Relaxed structures: amorphous SiO2/HfO2 with an oxide layer of 75% Ac and 25% Ta

Each slab has the added oxide between SiO2 below and HfO2 above. Learned potentials melted, quenched and relaxed it. DFT then relaxed only its middle, for up to 12 steps.

A slab (Ac6Hf24O110Si24Ta2), relaxed in r2SCAN:
166
Lattice="10.5 0 0 0 10.5 0 0 0 30" pbc="T T F"
O 1.109 0.936 5.345
O 3.78 10.468 5.266
O 6.567 9.819 5.525
O 9.047 0.356 5.556
O 8.426 7.992 5.684
Si 2.573 0.771 6.026
Si 8.095 9.594 6.057
Si 10.237 1.318 6.18
O 10.096 2.97 6.19
O 6.473 6.124 6.182
Si 5.128 10.182 6.191
O 3.135 2.263 6.364
O 8.878 5.301 6.429
Si 7.968 6.648 6.539
O 5.051 3.951 6.71
O 5.435 1.147 6.872
O 4.681 8.892 7.076
Si 4.541 2.48 7.161
Si 9.962 4.317 7.153
Si 5.628 5.337 7.333
O 0.673 5.413 7.432
O 2.347 10.496 7.462
O 10.433 0.871 7.735
O 8.275 9.634 7.67
O 4.578 6.407 7.941
O 2.32 7.533 7.851
O 7.896 7.128 8.108
Si 3.906 7.888 8.089
Si 0.96 6.769 8.326
O 10.276 7.886 8.314
O 6.603 4.826 8.531
Si 1.273 0.52 8.566
O 9.624 3.639 8.599
Si 8.754 8.41 8.622
O 4.354 2.448 8.767
O 1.877 1.801 9.366
O 4.092 8.432 9.579
O 1.147 9.829 9.652
Si 3.18 2.639 9.859
O 1.187 6.331 9.869
O 2.718 4.187 9.996
O 8.327 8.815 10.094
Si 9.418 3.753 10.188
Si 6.685 4.919 10.185
O 8.27 4.827 10.529
O 8.954 2.292 10.701
Si 1.586 5.064 10.775
O 6.163 6.307 10.869
O 5.863 9.884 10.904
O 5.939 3.7 10.951
O 0.264 4.146 10.969
Si 4.4 9.089 10.984
O 3.831 2.16 11.267
Si 7.406 9.402 11.277
Si 1.381 9.888 11.269
O 3.093 9.969 11.459
O 0.413 0.709 11.623
O 8.317 0.059 11.935
Si 9.412 1.304 11.868
Si 5.015 2.974 12.097
O 2.116 5.53 12.222
O 4.678 8.02 12.191
O 0.812 8.772 12.221
Si 6.055 7.072 12.319
O 7.249 8.221 12.375
O 4.207 4.129 12.911
O 5.791 1.996 13.102
O 9.39 1.79 13.39
Si 2.772 4.66 13.438
O 6.08 6.213 13.636
O 1.675 3.458 13.719
O 1.867 0.666 13.9
Ac 10.265 9.857 14.079
Ac 4.294 10.444 14.121
Si 1.837 2.095 14.632
O 2.958 5.444 14.83
O 2.859 8.559 14.786
O 3.463 2.241 15.03
Ac 7.73 2.604 15.031
O 5.867 8.741 15.559
O 0.788 2.218 15.836
Ac 5.038 6.261 15.761
O 8.429 0.249 15.88
O 5.926 1.122 15.972
O 5.734 3.808 16.034
O 0.691 7.039 15.951
Ta 1.914 8.332 16.312
O 0.86 9.871 16.273
Ta 4.538 2.464 16.623
Ac 0.956 4.625 16.601
O 8.97 4.011 16.694
Hf 6.751 9.895 16.778
O 3.662 0.665 17.075
O 3.24 3.677 17.344
O 3.418 7.691 17.35
Ac 9.915 0.598 17.817
O 8.094 8.946 18.012
O 7.888 2.192 18.617
O 0.136 2.901 18.628
O 7.667 5.856 18.64
O 5.624 9.751 18.581
O 5.12 2.347 18.659
Hf 8.8 4.025 18.696
O 10.214 5.749 18.713
O 0.167 8.728 18.665
O 2.376 5.632 18.871
O 4.911 5.706 18.893
Hf 3.928 0.453 18.998
Hf 8.977 7.441 19.016
Hf 3.572 7.287 19.318
Hf 3.625 3.946 19.363
O 2.803 9.375 19.439
O 2.688 1.948 19.565
Hf 6.581 2.188 20.241
Hf 6.388 5.772 20.294
Hf 0.946 2.45 20.415
O 7.463 4.017 20.382
Hf 0.944 5.684 20.379
O 7.527 7.623 20.447
Hf 1.041 9.059 20.396
Hf 6.495 9.393 20.426
O 0.252 0.493 20.55
O 7.625 0.456 20.57
O 2.162 7.334 20.735
O 5.019 0.522 20.808
O 5.003 3.992 20.845
O 2.188 4.072 20.779
O 10.119 4.056 20.849
O 10.134 7.469 20.82
O 4.993 7.582 20.762
O 0.865 2.265 22.49
O 6.118 2.265 22.495
O 0.869 5.761 22.488
O 6.118 5.766 22.496
O 0.868 9.262 22.49
O 6.121 9.262 22.494
O 3.593 2.268 22.692
O 8.839 2.266 22.683
O 3.591 5.769 22.69
O 8.841 5.769 22.683
O 3.59 9.269 22.692
O 8.842 9.266 22.684
Hf 4.707 0.518 22.983
Hf 9.956 0.518 22.971
Hf 4.707 4.019 22.98
Hf 9.955 4.017 22.969
Hf 4.705 7.52 22.982
Hf 9.957 7.517 22.971
Hf 2.119 2.266 24.076
Hf 7.372 2.264 24.078
Hf 2.119 5.765 24.076
Hf 7.374 5.767 24.077
Hf 2.117 9.266 24.077
Hf 7.375 9.263 24.078
O 0.826 0.516 24.445
O 0.826 4.017 24.444
O 0.825 7.517 24.445
O 3.266 0.517 24.507
O 6.08 0.516 24.452
O 8.522 0.515 24.499
O 3.267 4.017 24.504
O 6.079 4.019 24.453
O 8.52 4.017 24.496
O 3.265 7.517 24.505
O 6.079 7.521 24.452
O 8.522 7.515 24.5

A slab (Ac6Hf24O110Si24Ta2), relaxed in r2SCAN:
166
Lattice="10.5 0 0 0 10.5 0 0 0 30" pbc="T T F"
O 0.8 4.905 5.289
O 2.121 7.28 5.273
O 0.813 2.128 5.634
O 10.127 7.461 5.644
O 3.674 9.359 5.578
O 4.831 1.484 5.682
O 3.021 3.514 5.749
Si 0.868 6.426 5.856
O 6.137 9.443 5.913
Si 1.425 3.586 6.037
O 0.05 10.174 6.047
Si 3.241 7.932 6.244
Si 4.831 10.38 6.156
Si 4.372 2.923 6.438
O 5.405 4.219 6.422
O 4.287 6.705 6.429
Si 9.913 8.779 6.597
O 6.742 6.724 6.665
Si 0.687 0.964 6.784
O 8.355 8.876 6.827
Si 6.857 8.357 6.909
Si 5.452 5.758 7.036
O 2.126 0.716 7.527
O 1.055 6.288 7.475
O 1.073 3.748 7.612
O 4.603 10.493 7.749
O 2.691 8.242 7.762
O 10.264 1.556 8.008
O 4.023 2.496 7.981
O 0.096 8.623 8.059
Si 3.498 0.993 8.379
Si 1.317 7.613 8.365
O 6.269 8.581 8.395
O 5.309 5.519 8.642
Si 0.381 2.865 8.767
O 9.544 3.78 9.076
O 1.423 7.372 9.941
O 3.504 0.852 9.987
Si 6.4 8.606 9.976
Si 5.983 5.59 10.139
O 1.11 2.558 10.157
O 7.883 9.172 10.22
O 7.514 5.025 10.288
Si 8.721 3.936 10.438
O 6.152 7.136 10.589
O 7.904 2.571 10.748
O 5.297 9.549 10.692
O 10.011 0.26 11.098
O 4.898 4.835 11.111
Si 3.964 10.308 11.143
O 2.092 4.549 11.324
Si 2.124 7.783 11.338
O 2.67 9.326 11.293
Si 8.688 9.951 11.377
Si 0.954 3.38 11.573
O 9.955 4.184 11.557
O 3.392 6.82 11.566
Si 3.48 5.22 11.807
O 7.517 0.407 12.132
Si 7.309 2.031 12.136
O 5.737 2.35 12.354
O 1.114 7.775 12.569
O 9.018 8.93 12.589
O 4.148 0.393 12.652
O 1.162 2.503 12.897
Ac 0.699 10.319 13.126
O 8.149 2.757 13.308
O 3.372 4.915 13.407
Si 4.987 1.511 13.56
Ac 10.409 6.316 14.067
O 8.072 6.523 14.096
O 5.558 5.881 14.384
Ac 7.519 9.329 14.367
O 3.988 2.318 14.515
O 6.205 1.046 14.555
O 9.249 0.677 14.745
Si 4.002 5.628 14.717
O 3.204 7.07 14.814
Ta 8.571 2.377 15.124
Si 7.042 5.79 15.071
O 10.009 8.572 15.05
O 2.401 9.906 15.089
O 10.075 3.323 15.334
O 7.37 4.242 15.463
Ac 1.93 2.853 15.674
O 5.072 9.086 15.849
O 3.785 4.702 16.002
Ta 3.213 8.545 15.966
O 0.983 5.459 16.154
O 6.907 6.761 16.384
Ac 5.517 3.017 16.567
O 7.788 1.834 16.897
Hf 10.271 9.214 16.856
O 7.768 9.558 17.02
O 1.609 8.192 17.07
O 0.557 0.642 17.202
Hf 6.196 8.291 17.358
O 3.588 1.936 17.549
O 4.181 7.535 17.615
O 9.727 7.513 17.802
Hf 0.794 6.234 17.912
Hf 7.728 0.636 18.522
O 5.563 4.65 18.686
O 5.674 10.029 18.675
O 9.909 5.005 18.78
O 9.459 9.947 18.823
O 2.542 5.272 18.864
Hf 4.155 0.985 19.139
Hf 4.344 6.205 19.091
O 2.431 10.366 19.061
Hf 0.474 0.798 19.18
O 6.188 1.968 19.215
O 6.433 7.476 19.29
O 9.099 1.916 19.472
O 1.056 2.649 19.736
O 1.124 7.541 19.783
Hf 9.577 3.77 20.216
Ac 9.236 7.923 20.186
O 3.934 2.534 20.379
Hf 5.841 3.617 20.354
Hf 2.397 3.939 20.433
O 4.027 7.692 20.429
Hf 2.334 8.9 20.466
Hf 5.752 8.961 20.492
O 7.689 4.469 20.811
O 7.511 9.901 20.781
O 4.257 4.986 20.919
O 0.685 10.106 20.938
O 0.667 4.844 21.034
O 4.189 10.219 20.95
O 2.407 3.627 22.563
O 5.904 3.628 22.565
O 9.405 3.623 22.567
O 2.406 8.875 22.579
O 5.904 8.876 22.579
O 9.405 8.872 22.578
O 2.406 0.901 22.767
O 5.909 0.901 22.769
O 9.406 0.896 22.771
O 2.405 6.153 22.764
O 5.911 6.153 22.769
O 9.408 6.151 22.765
Hf 0.656 5.038 23.049
Hf 4.157 5.041 23.049
Hf 7.659 5.039 23.052
Hf 0.658 10.287 23.063
Hf 4.157 10.288 23.063
Hf 7.655 10.286 23.065
Hf 2.408 2.377 24.148
Hf 5.907 2.377 24.15
Hf 9.408 2.372 24.151
Hf 2.407 7.62 24.158
Hf 5.909 7.622 24.16
Hf 9.408 7.619 24.158
O 0.659 3.667 24.52
O 4.153 3.669 24.52
O 7.653 3.665 24.522
O 0.657 8.914 24.534
O 4.155 8.914 24.534
O 7.652 8.913 24.536
O 0.657 1.229 24.581
O 4.157 1.23 24.579
O 7.657 1.227 24.584
O 0.656 6.473 24.58
O 4.157 6.474 24.578
O 7.662 6.473 24.583

A slab (Ac6Hf24O110Si24Ta2), relaxed in r2SCAN:
166
Lattice="10.5 0 0 0 10.5 0 0 0 30" pbc="T T F"
O 8.537 1.519 5.434
O 7.318 6.586 5.536
O 7.627 9.33 5.47
O 8.149 4.062 5.708
O 9.685 7.836 5.666
O 0.241 3.421 5.776
O 1.026 5.926 5.94
Si 9.214 2.897 6.093
O 5.529 4.662 6.08
Si 8.112 7.9 6.1
Si 7.677 0.293 6.164
O 2.837 4.144 6.328
Si 7.079 5.138 6.27
Si 0.442 7.311 6.518
O 6.146 0.677 6.598
Si 1.261 4.443 6.577
O 1.574 8.473 6.784
Si 4.309 4.074 7.006
O 4.557 2.524 7.319
O 8.451 0.153 7.582
O 9.367 2.627 7.691
O 7.882 7.853 7.721
Si 5.653 1.527 7.917
O 7.405 5.312 7.862
O 10.353 6.924 7.969
O 3.285 7.091 8.082
O 0.984 4.418 8.197
Si 2.449 8.462 8.168
O 4.376 4.827 8.441
Si 8.473 1.536 8.451
O 7.002 2.208 8.52
O 3.362 9.729 8.516
Si 7.291 6.694 8.71
O 5.745 7.101 8.858
Si 4.351 6.326 9.017
O 5.08 0.838 9.244
Si 0.094 7.538 9.456
O 1.48 8.375 9.46
Si 3.867 0.001 9.847
Si 0.817 4.612 9.821
O 8.941 0.947 9.867
O 9.537 8.663 9.96
O 7.92 6.455 10.15
O 2.563 0.835 10.34
O 0.362 6.164 10.291
O 10.157 3.668 10.495
O 2.154 4.245 10.647
O 3.975 6.339 10.571
Si 9.297 10.116 10.707
O 4.434 9.726 11.169
O 0.198 0.019 11.383
Si 1.637 0.593 11.644
Si 7.683 6.14 11.727
O 8.148 9.851 11.797
Si 4.516 5.671 11.931
Si 9.763 3.829 12.085
O 4.321 4.043 12.085
O 8.477 4.814 12.108
O 6.105 5.958 12.082
O 1.693 2.018 12.429
O 8.351 7.332 12.544
Ta 2.397 3.745 12.587
O 2.324 10.011 12.643
Si 4.003 9.985 12.744
O 0.627 4.592 12.802
O 9.419 2.535 12.913
O 3.502 6.161 13.103
Si 8.153 8.859 13.102
O 4.385 0.85 13.472
O 4.182 8.672 13.663
O 9.674 9.03 13.744
Ac 0.926 7.086 13.793
O 6.949 9.052 14.07
Ac 5.643 3.208 14.393
O 2.95 3.414 14.353
O 7.178 1.498 14.651
O 10.457 0.782 14.901
Hf 8.994 2.221 14.929
O 7.966 4.172 14.87
Ta 4.2 7.242 14.945
O 5.754 6.306 15.155
O 9.795 6.286 15.155
Si 10.217 9.698 15.166
Ac 2.441 1.048 15.272
O 1.185 9.045 15.329
Si 9.244 4.875 15.635
O 2.712 6.322 15.564
O 10.316 3.675 15.686
Ac 6.616 10.086 16.209
O 9.115 9.425 16.273
O 4.291 8.344 16.487
O 4.479 0.867 16.554
O 5.3 4.241 16.571
O 8.597 1.633 16.902
O 8.543 5.098 17.13
Hf 6.542 5.784 17.069
O 7.086 7.664 17.234
O 2.425 2.14 17.523
Ac 3.128 4.518 17.553
Ac 9.181 8.125 18.312
Hf 3.833 1.079 18.459
O 5.063 6.348 18.471
Hf 3.987 8.204 18.497
O 5.271 9.852 18.622
O 0.066 10.233 18.609
Hf 9.217 1.253 18.673
O 10.491 2.943 18.722
O 4.781 2.803 18.826
O 10.412 6.028 18.757
O 2.714 9.709 18.888
Hf 9.171 4.439 19.031
O 2.492 6.971 18.963
O 7.859 10.351 19.115
O 7.3 5.229 19.243
O 7.995 2.723 19.61
O 2.257 4.48 19.974
O 2.461 1.304 20.244
Hf 6.111 2.943 20.24
Hf 1.189 6.25 20.244
Hf 1.197 10.072 20.205
Hf 1.226 2.834 20.348
Hf 6.109 6.441 20.285
O 7.46 7.946 20.255
Hf 6.402 9.716 20.262
O 4.88 8.132 20.62
O 0.34 8.172 20.644
O 5.446 1.084 20.75
O 10.371 1.149 20.78
O 10.234 4.585 20.827
O 5.225 4.655 20.857
O 1.08 2.872 22.43
O 6.327 2.877 22.409
O 1.078 6.377 22.433
O 6.325 6.381 22.412
O 1.079 9.879 22.431
O 6.325 9.888 22.407
O 3.798 2.879 22.613
O 9.052 2.874 22.617
O 3.796 6.381 22.609
O 9.053 6.378 22.62
O 3.796 9.88 22.611
O 9.052 9.877 22.615
Hf 4.915 1.13 22.892
Hf 10.17 1.126 22.912
Hf 4.914 4.63 22.893
Hf 10.167 4.625 22.914
Hf 4.913 8.132 22.89
Hf 10.168 8.128 22.914
Hf 2.334 2.876 24.012
Hf 7.575 2.875 23.998
Hf 2.334 6.378 24.012
Hf 7.575 6.378 23.999
Hf 2.334 9.878 24.012
Hf 7.575 9.879 23.996
O 1.039 1.13 24.389
O 3.483 1.127 24.429
O 6.283 1.135 24.368
O 8.725 1.125 24.431
O 1.037 4.627 24.389
O 3.482 4.63 24.427
O 6.282 4.632 24.366
O 8.721 4.625 24.43
O 1.038 8.129 24.389
O 3.483 8.128 24.428
O 6.283 8.137 24.361
O 8.723 8.129 24.432

A slab (Ac6Hf24O110Si24Ta2), relaxed in r2SCAN:
166
Lattice="10.5 0 0 0 10.5 0 0 0 30" pbc="T T F"
O 0.289 7.352 5.352
O 8.168 8.371 5.351
O 7.539 0.433 5.511
O 5.524 9.154 5.482
O 8.546 5.795 5.56
O 2.95 8.216 5.557
O 7.878 3.098 5.886
Si 9.219 7.242 5.885
Si 7.068 9.426 5.952
O 3.415 0.221 6.213
Si 4.06 9.236 6.212
O 9.895 1.526 6.279
O 10.325 4.081 6.257
Si 1.636 7.568 6.279
Si 8.265 1.59 6.388
O 1.94 2.366 6.406
Si 8.732 4.411 6.379
Si 0.412 2.685 6.822
O 2.099 6.208 7.051
Si 2.875 1.327 7.257
O 9.375 7.399 7.503
O 1.203 8.597 7.468
O 7.112 9.356 7.584
O 4.313 8.902 7.763
O 4.19 2.051 7.902
O 8.316 4.594 7.923
O 7.849 1.303 7.966
O 9.588 9.929 8.216
Si 10.303 8.498 8.266
O 1.874 0.763 8.447
O 0.317 2.795 8.451
O 5.764 4.244 8.452
O 3.12 4.274 8.477
Si 2.657 5.803 8.526
Si 8.041 10.284 8.552
Si 4.426 3.384 8.805
O 3.954 6.67 8.982
Si 7.212 4.555 9.136
Si 4.304 8.237 9.15
Si 1.022 1.738 9.514
O 1.499 5.915 9.61
O 5.804 8.275 9.68
O 0.105 8.089 9.805
O 6.904 5.972 9.893
O 7.805 10.044 10.105
O 3.41 8.913 10.325
O 1.983 2.693 10.438
O 4.528 3.023 10.383
O 7.663 3.622 10.421
O 0.23 0.877 10.598
Si 0.744 6.852 10.668
Si 6.133 7.102 10.71
Si 3.231 3.003 11.388
O 10.144 6.097 11.486
O 4.717 6.974 11.643
O 7.243 7.834 11.629
Si 7.899 9.368 11.561
O 1.898 7.423 11.741
Si 3.403 8.053 11.71
Si 7.389 3.631 12.037
O 3.185 4.309 12.288
O 9.299 9.129 12.271
O 3.359 1.68 12.402
O 6.796 10.175 12.408
O 6.556 2.323 12.49
O 6.595 4.986 12.49
Ac 0.808 10.45 12.729
O 8.753 3.67 12.991
O 3.548 8.898 13.048
Ac 8.625 6.456 13.126
Si 6.712 0.951 13.35
Ac 4.531 5.364 13.886
Si 3.826 1.527 13.953
O 5.281 0.792 14.143
O 0.194 2.361 14.43
O 7.85 1.076 14.451
Si 9.597 3.615 14.452
O 10.094 5.149 14.618
O 2.749 0.542 14.657
O 4 2.935 14.758
O 10.304 9.858 14.888
Hf 3.689 9.04 15.122
O 7.945 7.652 15.281
O 5.104 7.559 15.42
O 2.195 7.977 15.525
O 6.334 5.223 15.587
Hf 9.588 0.932 15.727
O 8.732 3.141 15.752
Ac 10.495 7.137 16.137
Ac 6.483 2.523 16.384
Ta 6.703 6.896 16.437
Ac 2.12 2.859 16.527
O 4.506 10.081 16.623
O 1.172 5.064 16.929
O 8.184 0.655 17.108
O 0.528 1.101 17.22
O 8.286 5.987 17.218
O 4.394 3.958 17.35
O 6.717 8.46 18.067
O 2.956 1.257 18.442
O 5.896 6.065 18.406
O 6.038 0.896 18.514
O 2.544 9.158 18.532
Hf 4.33 10.223 18.515
O 2.944 6.356 18.648
O 10.205 6.867 18.592
O 9.782 9.555 18.736
O 7.07 3.402 18.767
Hf 7.818 10.135 18.764
Hf 1.073 0.006 18.874
Hf 8.285 4.947 18.872
Ta 4.316 4.986 18.891
Hf 0.968 5.251 18.878
O 2.424 3.876 19.175
O 9.957 4.05 19.173
O 4.669 8.746 19.939
Hf 6.295 7.481 19.991
Hf 6.3 2.123 20.125
Hf 2.787 7.766 20.143
Hf 2.955 2.277 20.221
O 4.711 3.563 20.162
Hf 9.875 7.978 20.218
O 7.938 8.69 20.328
O 7.859 0.913 20.434
O 1.269 1.156 20.49
O 7.965 6.113 20.473
O 1.089 8.95 20.479
O 4.539 0.99 20.579
O 4.583 6.256 20.612
O 1.163 6.36 20.636
O 2.829 2.198 22.247
O 6.325 2.195 22.245
O 9.828 2.193 22.245
O 2.821 7.446 22.241
O 6.328 7.444 22.243
O 9.83 7.443 22.243
O 2.827 4.92 22.436
O 6.328 4.918 22.437
O 9.828 4.915 22.433
O 2.828 10.172 22.438
O 6.327 10.168 22.435
O 9.828 10.167 22.434
Hf 1.079 0.788 22.728
Hf 4.579 0.789 22.729
Hf 8.078 0.786 22.728
Hf 1.077 6.037 22.725
Hf 4.577 6.036 22.725
Hf 8.079 6.035 22.726
Hf 2.827 3.452 23.83
Hf 6.327 3.45 23.828
Hf 9.828 3.451 23.828
Hf 2.826 8.7 23.826
Hf 6.327 8.701 23.825
Hf 9.828 8.7 23.826
O 1.078 2.16 24.201
O 4.578 2.161 24.202
O 8.077 2.159 24.197
O 1.077 7.409 24.199
O 4.574 7.41 24.192
O 8.079 7.409 24.195
O 1.075 4.602 24.255
O 4.577 4.602 24.255
O 8.079 4.601 24.256
O 1.076 9.851 24.255
O 4.578 9.851 24.255
O 8.077 9.85 24.254

A slab (Ac6Hf24O110Si24Ta2), relaxed in r2SCAN:
166
Lattice="10.5 0 0 0 10.5 0 0 0 30" pbc="T T F"
O 8.62 4.161 5.284
O 0.747 5.16 5.442
O 5.714 4.137 5.476
O 2.702 7.331 5.569
O 5.277 7.773 5.756
O 3.892 2.138 5.904
O 7.341 6.293 5.893
Si 7.195 4.681 5.955
Si 10.064 4.243 6.104
O 3.81 9.864 6.081
O 3.202 4.806 6.192
Si 2.022 5.938 6.159
Si 4.367 3.67 6.327
Si 3.845 8.242 6.324
O 0.061 2.708 6.453
O 7.486 8.92 6.542
Si 6.628 7.547 6.61
O 9.301 0.423 6.722
Si 3.911 0.792 6.862
Si 8.727 9.537 7.373
O 7.202 4.192 7.492
O 1.394 6.51 7.542
O 9.757 8.275 7.455
Si 9.943 1.676 7.577
O 9.688 4.899 7.555
O 2.667 0.768 7.873
O 5.21 1.019 7.858
O 4.679 3.568 7.916
O 3.847 7.892 7.928
O 6.277 7.185 8.177
Si 0.535 7.675 8.262
Si 8.517 4.153 8.412
O 8.979 2.593 8.529
O 1.433 8.998 8.506
O 0.371 0.977 8.709
Si 5.148 2.332 8.845
O 8.257 10.079 8.824
Si 1.675 0.043 8.91
Si 4.896 7.31 9.034
O 6.529 2.475 9.728
O 0.14 7.075 9.709
O 4.529 5.95 9.792
O 8.334 4.81 9.863
O 4.019 2.219 9.994
O 4.895 8.509 10.133
O 2.065 0.067 10.443
Si 8.38 9.88 10.39
O 8.266 0.868 11.035
O 9.739 9.227 10.961
O 5.677 0.448 11.126
Si 6.801 1.614 11.078
O 7.212 8.971 11.078
Si 10.229 7.623 11.167
Si 8.04 5.444 11.309
Si 5.607 9.339 11.289
Si 3.525 2.853 11.405
O 1.987 3.187 11.407
Si 4.873 5.595 11.35
O 6.487 5.793 11.518
O 8.835 6.818 11.523
O 4.542 4.081 11.681
Ac 0.961 1.204 12.169
O 4.081 6.568 12.341
O 0.61 7.553 12.449
O 6.841 2.439 12.457
O 8.563 4.406 12.488
O 3.786 1.824 12.699
O 5.139 8.976 12.786
Si 7.605 3.47 13.436
Ac 8.255 9.197 13.62
O 9.524 0.725 13.728
Ta 4.111 7.645 13.956
O 6.519 4.44 14.143
O 2.181 0.319 14.253
O 0.45 2.857 14.289
Ac 0.083 6.139 14.536
Ta 3.768 1.319 14.559
O 8.066 6.707 14.563
O 2.425 7.227 14.581
O 8.325 2.778 14.724
Si 9.772 1.882 14.839
O 5.39 6.611 14.795
Si 6.802 5.832 15.016
O 5.472 0.829 15.089
O 9.899 8.654 15.131
O 3.73 3 15.34
O 4.218 8.979 15.37
O 7.46 9.585 15.717
Ac 1.648 9.212 16.062
O 10.178 1.364 16.323
O 0.043 4.803 16.456
O 6.941 5.267 16.499
Ac 5.997 2.976 16.65
Hf 5.684 9.642 16.649
Ac 1.538 2.995 16.705
O 3.234 0.775 16.822
Hf 8.697 8.373 16.919
O 0.186 7.341 16.979
O 6.609 7.876 17.247
O 6.435 0.81 17.643
Hf 10.341 5.792 18.288
O 8.881 9.868 18.254
O 8.665 7.009 18.392
O 5.47 4.476 18.488
Hf 6.915 6.054 18.497
O 4.714 9.55 18.532
O 1.504 4.492 18.626
O 1.617 9.598 18.595
O 8.551 4.553 18.681
Hf 3.259 0.484 18.896
Hf 10.471 0.285 19.138
O 1.394 1.745 19.115
Hf 7.356 0.545 19.371
O 3.846 2.293 19.492
O 9.086 1.621 19.718
O 0.538 6.912 19.801
O 6.113 7.11 19.883
O 6.679 2.298 20.002
Hf 1.739 3.491 20.272
Hf 5.118 3.674 20.292
O 3.333 7.439 20.299
Hf 8.476 3.498 20.357
Hf 1.63 8.334 20.412
Hf 4.957 8.539 20.379
O 10.377 4.198 20.76
O 3.345 4.534 20.849
O 6.88 4.697 20.831
O 0.082 9.911 20.806
O 6.597 9.942 20.751
O 3.29 10.064 20.752
O 1.588 3.416 22.473
O 5.086 3.422 22.471
O 8.595 3.416 22.473
O 1.591 8.665 22.481
O 5.09 8.67 22.479
O 8.599 8.665 22.482
O 1.587 0.693 22.676
O 5.088 0.695 22.671
O 8.591 0.692 22.675
O 1.589 5.944 22.674
O 5.091 5.948 22.666
O 8.592 5.945 22.671
Hf 3.34 4.833 22.955
Hf 6.84 4.835 22.954
Hf 10.341 4.831 22.959
Hf 3.337 10.082 22.963
Hf 6.839 10.083 22.963
Hf 10.341 10.08 22.967
Hf 1.588 2.171 24.061
Hf 5.088 2.171 24.055
Hf 8.589 2.169 24.059
Hf 1.591 7.417 24.066
Hf 5.092 7.418 24.061
Hf 8.593 7.415 24.064
O 3.337 3.466 24.43
O 6.837 3.465 24.425
O 10.338 3.465 24.435
O 3.339 8.714 24.437
O 6.842 8.714 24.435
O 10.344 8.712 24.444
O 3.339 1.025 24.486
O 6.837 1.025 24.483
O 10.337 1.023 24.489
O 3.344 6.271 24.483
O 6.841 6.272 24.482
O 10.34 6.27 24.487
